Relaxed structures: CH on BiITe

In the stack, the two sheets are strained by up to about 3% to share a cell.

The stack (Bi7C42H42I7Te7), relaxed in r2SCAN+rVV10:
105
Lattice="11.5489 0 0 -5.7744 10.0016 0 0 0 23.4067" pbc="T T F"
I 4.949 0.953 7.001
I 0.825 2.381 7.001
I 8.249 3.81 7.001
I 4.125 5.239 7.001
I 0 6.668 7.001
I -4.125 8.097 7.001
I 3.3 9.525 7.001
Bi 0 0 9.078
Bi 7.424 1.429 9.078
Bi 3.3 2.858 9.078
Bi -0.825 4.286 9.078
Bi 6.599 5.715 9.078
Bi 2.475 7.144 9.078
Bi -1.65 8.573 9.078
Te 2.475 0.476 10.788
Te 9.899 1.905 10.788
Te 5.775 3.334 10.788
Te 1.649 4.763 10.788
Te -2.475 6.192 10.787
Te 4.95 7.62 10.788
Te 0.825 9.049 10.788
H 4.16 0.17 13.733
H 1.684 0.646 13.736
H 10.759 1.122 13.735
H 8.284 1.599 13.733
H 5.809 2.075 13.734
H 3.335 2.551 13.733
H 0.86 3.027 13.733
H -1.615 3.504 13.734
H 7.46 3.98 13.733
H 4.984 4.457 13.734
H 2.51 4.933 13.735
H 0.035 5.409 13.733
H -2.44 5.885 13.737
H 6.634 6.361 13.733
H 4.159 6.837 13.735
H 1.685 7.314 13.733
H -0.79 7.79 13.733
H -3.265 8.267 13.733
H 5.81 8.743 13.734
H 3.335 9.219 13.733
H 0.86 9.696 13.736
C 4.16 0.17 14.841
C 1.685 0.647 14.842
C 10.759 1.122 14.841
C 8.284 1.599 14.841
C 5.81 2.075 14.841
C 3.335 2.551 14.841
C 0.86 3.027 14.841
C -1.615 3.504 14.841
C 7.46 3.98 14.841
C 4.984 4.457 14.841
C 2.51 4.933 14.842
C 0.035 5.409 14.841
C -2.44 5.885 14.842
C 6.634 6.361 14.841
C 4.159 6.837 14.841
C 1.685 7.314 14.841
C -0.79 7.79 14.841
C -3.265 8.266 14.841
C 5.81 8.743 14.841
C 3.335 9.219 14.841
C 0.86 9.696 14.842
C 0.31 0.17 15.302
C 9.384 0.646 15.301
C 6.909 1.122 15.302
C 4.435 1.599 15.301
C 1.96 2.075 15.301
C -0.515 2.551 15.301
C 8.559 3.028 15.301
C 6.084 3.504 15.301
C 3.61 3.98 15.301
C 1.135 4.456 15.301
C -1.34 4.933 15.302
C 7.734 5.409 15.302
C 5.259 5.885 15.301
C 2.785 6.361 15.302
C 0.31 6.838 15.301
C -2.165 7.314 15.301
C 6.909 7.79 15.301
C 4.435 8.266 15.301
C 1.96 8.743 15.301
C -0.515 9.219 15.301
C -2.99 9.695 15.301
H 0.31 0.17 16.408
H 9.384 0.646 16.407
H 6.909 1.123 16.408
H 4.434 1.599 16.407
H 1.96 2.075 16.407
H -0.515 2.551 16.407
H 8.559 3.028 16.407
H 6.084 3.504 16.407
H 3.61 3.98 16.407
H 1.135 4.456 16.407
H -1.34 4.932 16.408
H 7.734 5.409 16.408
H 5.26 5.885 16.407
H 2.785 6.362 16.408
H 0.31 6.838 16.407
H -2.165 7.314 16.407
H 6.909 7.79 16.407
H 4.435 8.267 16.407
H 1.96 8.743 16.407
H -0.515 9.219 16.407
H -2.99 9.695 16.407
